Relaxed crystal structures

LuCu3Fe4O12 (Im-3), relaxed in r2SCAN+U:
{"group": "Im-3", "cell": {"a": 7.351}, "sites": [["Lu", "2a", 0, 0, 0], ["Cu", "6b", 0, 0.5, 0.5], ["Fe", "8c", 0.25, 0.25, 0.25], ["O", "24g", 0, 0.1642, 0.3074]]}

Li6CuFe2O10 (P-1), relaxed in r2SCAN+U:
{"group": "P-1", "cell": {"a": 5.844, "b": 5.122, "c": 8.597, "alpha": 60.16, "beta": 81.12, "gamma": 95.74}, "sites": [["Cu", "1a", 0, 0, 0], ["Fe", "2i", 0.371, 0.0157, 0.2751], ["Li", "2i", 0.2005, 0.5569, -0.0205], ["Li", "2i", 0.6741, 0.5387, 0.3095], ["Li", "2i", 0.0924, 0.4306, 0.3604], ["O", "2i", 0.2256, 0.1129, 0.1033], ["O", "2i", -0.0335, 0.5876, 0.1504], ["O", "2i", 0.6457, -0.0103, 0.2078], ["O", "2i", 0.3861, 0.2946, 0.3214], ["O", "2i", 0.219, 0.682, 0.4579]]}

Li7CuFe2O10 (P-1), relaxed in r2SCAN+U:
{"group": "P-1", "cell": {"a": 4.962, "b": 5.045, "c": 7.392, "alpha": 72.84, "beta": 78.31, "gamma": 101.82}, "sites": [["Cu", "1a", 0, 0, 0], ["Fe", "2i", 0.1064, 0.2092, 0.3002], ["Li", "2i", 0.7062, 0.3927, 0.101], ["Li", "2i", 0.4006, 0.7834, 0.2049], ["Li", "2i", 0.793, 0.5944, 0.3993], ["Li", "1f", 0.5, 0, 0.5], ["O", "2i", 0.3098, 0.172, 0.0682], ["O", "2i", 0.0555, 0.5445, 0.1735], ["O", "2i", 0.7867, 0.001, 0.2333], ["O", "2i", 0.4249, 0.3779, 0.3447], ["O", "2i", 0.1313, 0.8253, 0.4612]]}

Li6CuFe2O10 (P-1), relaxed in r2SCAN+U:
{"group": "P-1", "cell": {"a": 4.995, "b": 5.048, "c": 7.38, "alpha": 72.95, "beta": 79.7, "gamma": 103.66}, "sites": [["Cu", "1a", 0, 0, 0], ["Fe", "2i", 0.0993, 0.2023, 0.3038], ["Li", "2i", 0.6937, 0.3873, 0.1003], ["Li", "2i", 0.3954, 0.8078, 0.2229], ["Li", "2i", 0.7804, 0.5818, 0.3992], ["O", "2i", 0.3072, 0.1746, 0.0736], ["O", "2i", 0.055, 0.542, 0.1742], ["O", "2i", 0.7895, -0.0001, 0.2277], ["O", "2i", 0.4163, 0.3994, 0.3402], ["O", "2i", 0.1241, 0.8307, 0.4589]]}

Li7CuFe2O10 (P-1), relaxed in r2SCAN+U:
{"group": "P-1", "cell": {"a": 4.852, "b": 5.926, "c": 6.276, "alpha": 102.36, "beta": 83.43, "gamma": 77.07}, "sites": [["Cu", "1a", 0, 0, 0], ["Fe", "2i", 0.7919, 0.4067, 0.3898], ["Li", "2i", 0.4339, 0.6952, 0.1774], ["Li", "2i", 0.1955, 0.1045, 0.609], ["Li", "2i", 0.5861, 0.823, 0.8161], ["Li", "1c", 0, 0.5, 0], ["O", "2i", 0.6919, 0.3806, 0.1279], ["O", "2i", 0.0446, 0.1023, 0.2972], ["O", "2i", 0.2796, 0.1388, 0.9035], ["O", "2i", 0.5063, 0.7096, 0.4965], ["O", "2i", 0.9258, 0.4377, 0.6661]]}

Li7CuFe2O10 (P-1), relaxed in r2SCAN+U:
{"group": "P-1", "cell": {"a": 4.942, "b": 4.98, "c": 7.546, "alpha": 70.99, "beta": 77.06, "gamma": 99.44}, "sites": [["Cu", "1a", 0, 0, 0], ["Fe", "2i", 0.3926, 0.7907, 0.2139], ["Li", "2i", 0.6976, 0.3997, 0.1018], ["Li", "2i", 0.0909, 0.2068, 0.3073], ["Li", "2i", 0.7979, 0.6003, 0.4018], ["Li", "1f", 0.5, 0, 0.5], ["O", "2i", 0.3551, 0.1738, 0.0415], ["O", "2i", 0.0776, 0.6271, 0.1496], ["O", "2i", 0.7269, 0.9908, 0.2402], ["O", "2i", 0.4413, 0.4433, 0.3304], ["O", "2i", 0.1778, 0.8154, 0.4257]]}

Li6CuFe2O10 (C2/m), relaxed in r2SCAN+U:
{"group": "C2/m", "cell": {"a": 4.946, "b": 14.067, "c": 5.122, "beta": 111.66}, "sites": [["Cu", "2a", 0, 0, 0], ["Fe", "4g", 0, 0.3952, 0], ["Li", "4g", 0, 0.2037, 0], ["Li", "4h", 0, 0.0977, 0.5], ["Li", "4h", 0, 0.3059, 0.5], ["O", "4i", 0.7383, 0, 0.2175], ["O", "8j", 0.2542, 0.0964, 0.1993], ["O", "8j", 0.2191, 0.3115, 0.2427]]}

Li7CuFe2O10 (C2/m), relaxed in r2SCAN+U:
{"group": "C2/m", "cell": {"a": 4.949, "b": 14.27, "c": 4.992, "beta": 109.83}, "sites": [["Cu", "2a", 0, 0, 0], ["Fe", "4g", 0, 0.3932, 0], ["Li", "4g", 0, 0.2012, 0], ["Li", "4h", 0, 0.1023, 0.5], ["Li", "4h", 0, 0.3025, 0.5], ["Li", "2d", 0, 0.5, 0.5], ["O", "4i", 0.7345, 0, 0.2204], ["O", "8j", 0.2651, 0.0971, 0.2206], ["O", "8j", 0.2242, 0.3111, 0.2359]]}

Li7CuFe2O10 (C2), relaxed in r2SCAN+U:
{"group": "C2", "cell": {"a": 4.937, "b": 14.243, "c": 4.948, "beta": 108.59}, "sites": [["Cu", "2a", 0, 0.203, 0], ["Fe", "2a", 0, 0.4012, 0], ["Fe", "2a", 0, 0.6029, 0], ["Li", "2a", 0, -0.0022, 0], ["Li", "2a", 0, 0.8082, 0], ["Li", "2b", 0, 0.0984, 0.5], ["Li", "2b", 0, 0.3119, 0.5], ["Li", "2b", 0, 0.4978, 0.5], ["Li", "2b", 0, 0.7041, 0.5], ["Li", "2b", 0, 0.9007, 0.5], ["O", "4c", 0.2637, 0.1078, 0.2245], ["O", "4c", 0.2247, 0.3082, 0.2294], ["O", "4c", 0.2188, 0.5032, 0.2228], ["O", "4c", 0.2395, 0.6906, 0.2279], ["O", "4c", 0.272, 0.9028, 0.2255]]}

Li7CuFe2O10 (C2), relaxed in r2SCAN:
{"group": "C2", "cell": {"a": 4.923, "b": 14.194, "c": 4.943, "beta": 108.67}, "sites": [["Cu", "2a", 0, 0.203, 0], ["Fe", "2a", 0, 0.4009, 0], ["Fe", "2a", 0, 0.6028, 0], ["Li", "2a", 0, -0.0014, 0], ["Li", "2a", 0, 0.8079, 0], ["Li", "2b", 0, 0.0984, 0.5], ["Li", "2b", 0, 0.3108, 0.5], ["Li", "2b", 0, 0.4989, 0.5], ["Li", "2b", 0, 0.7056, 0.5], ["Li", "2b", 0, 0.9019, 0.5], ["O", "4c", 0.2675, 0.1077, 0.2259], ["O", "4c", 0.225, 0.3091, 0.2297], ["O", "4c", 0.2173, 0.5035, 0.2218], ["O", "4c", 0.2402, 0.6903, 0.2267], ["O", "4c", 0.2728, 0.9033, 0.224]]}
